Relaxed structures: ZrSe5

Sheets with different numbers of (010) layers were taken from layered ZrSe5, stacked as in the bulk. Each sheet stands free in vacuum, and its atoms and in-plane lattice relaxed.

ZrSe5 (Cmcm), relaxed in vdW-DF2 (VASP):
{"group": "Cmcm", "cell": {"a": 3.855, "b": 14.335, "c": 12.93}, "sites": [["Se", "4c", 0, 0.1791, 0.25], ["Se", "8f", 0, 0.2825, 0.5598], ["Se", "8f", 0, 0.4384, 0.1551], ["Zr", "4c", 0, 0.1772, 0.75]]}

A sheet of ZrSe5 (Cmcm), 1 layer, relaxed in r2SCAN+D3(BJ) (VASP):
12
Lattice="3.7119 0 0 0 12.3521 0 0 0 18.1982" pbc="T T F"
Se 1.856 8.08 6.454
Se 1.856 10.448 6.454
Se 0 3.088 8.112
Zr 0 9.264 8.07
Se 1.856 0.742 8.657
Se 1.856 5.434 8.657
Se 0 6.918 9.541
Se 0 11.61 9.541
Zr 1.856 3.088 10.128
Se 1.856 9.264 10.086
Se 0 1.904 11.744
Se 0 4.272 11.744

A sheet of ZrSe5 (Cmcm), 1 layer, relaxed in rev-vdW-DF2 (Quantum ESPRESSO):
12
Lattice="3.7158 0 0 0 12.3526 0 0 0 18.1982" pbc="T T F"
Se 1.858 8.064 6.489
Se 1.858 10.465 6.489
Se 0 3.088 8.071
Zr 0 9.264 8.092
Se 1.858 0.752 8.632
Se 1.858 5.424 8.632
Se 0 6.929 9.566
Se 0 11.6 9.566
Zr 1.858 3.088 10.107
Se 1.858 9.264 10.127
Se 0 1.887 11.709
Se 0 4.289 11.709

A sheet of ZrSe5 (Cmcm), 1 layer, relaxed in vdW-DF2 (VASP):
12
Lattice="3.8531 0 0 0 12.9256 0 0 0 18.1982" pbc="T T F"
Se 1.927 8.468 6.409
Se 1.927 10.92 6.409
Se 0 3.231 8.068
Zr 0 9.694 8.061
Se 1.927 0.777 8.631
Se 1.927 5.686 8.631
Se 0 7.24 9.567
Se 0 12.149 9.567
Zr 1.927 3.231 10.137
Se 1.927 9.694 10.13
Se 0 2.006 11.789
Se 0 4.457 11.789

A sheet of ZrSe5 (Cmcm), 2 layers, relaxed in r2SCAN+D3(BJ) (VASP):
24
Lattice="3.711 0 0 0 12.321 0 0 0 25.0594" pbc="T T F"
Se 1.855 8.057 6.429
Se 1.855 10.424 6.429
Zr 0 9.241 8.046
Se 0 3.08 8.093
Se 1.855 0.743 8.635
Se 1.855 5.418 8.635
Se 0 6.899 9.52
Se 0 11.583 9.52
Zr 1.855 3.08 10.11
Se 1.855 9.241 10.058
Se 0 1.896 11.724
Se 0 4.264 11.724
Se 0 8.057 13.335
Se 0 10.425 13.335
Zr 1.855 9.241 14.949
Se 1.855 3.08 15.001
Se 0 0.738 15.54
Se 0 5.422 15.54
Se 1.855 6.903 16.425
Se 1.855 11.578 16.425
Zr 0 3.08 17.013
Se 0 9.241 16.967
Se 1.855 1.896 18.63
Se 1.855 4.264 18.63

A sheet of ZrSe5 (Cmcm), 2 layers, relaxed in rev-vdW-DF2 (Quantum ESPRESSO):
24
Lattice="3.7159 0 0 0 12.3355 0 0 0 25.0594" pbc="T T F"
Se 1.858 8.051 6.464
Se 1.858 10.452 6.464
Se 0 3.084 8.049
Zr 0 9.252 8.067
Se 1.858 0.753 8.608
Se 1.858 5.415 8.608
Se 0 6.916 9.544
Se 0 11.587 9.544
Zr 1.858 3.084 10.086
Se 1.858 9.252 10.1
Se 0 1.881 11.69
Se 0 4.286 11.69
Se 0 8.049 13.37
Se 0 10.454 13.37
Se 1.858 3.084 14.959
Zr 1.858 9.252 14.973
Se 0 0.749 15.515
Se 0 5.419 15.515
Se 1.858 6.921 16.451
Se 1.858 11.582 16.451
Zr 0 3.084 16.992
Se 0 9.252 17.01
Se 1.858 1.883 18.596
Se 1.858 4.284 18.596

A sheet of ZrSe5 (Cmcm), 2 layers, relaxed in vdW-DF2 (VASP):
24
Lattice="3.8569 0 0 0 12.8999 0 0 0 25.0594" pbc="T T F"
Se 1.928 8.449 6.238
Se 1.928 10.901 6.238
Se 0 3.225 7.918
Zr 0 9.675 7.891
Se 1.928 0.779 8.474
Se 1.928 5.671 8.474
Se 0 7.225 9.406
Se 0 12.125 9.406
Zr 1.928 3.225 9.989
Se 1.928 9.675 9.955
Se 0 1.998 11.642
Se 0 4.452 11.642
Se 0 8.447 13.417
Se 0 10.902 13.417
Se 1.928 3.225 15.105
Zr 1.928 9.675 15.071
Se 0 0.775 15.653
Se 0 5.675 15.653
Se 1.928 7.229 16.585
Se 1.928 12.121 16.585
Se 0 9.675 17.141
Zr 0 3.225 17.168
Se 1.928 1.999 18.821
Se 1.928 4.451 18.821
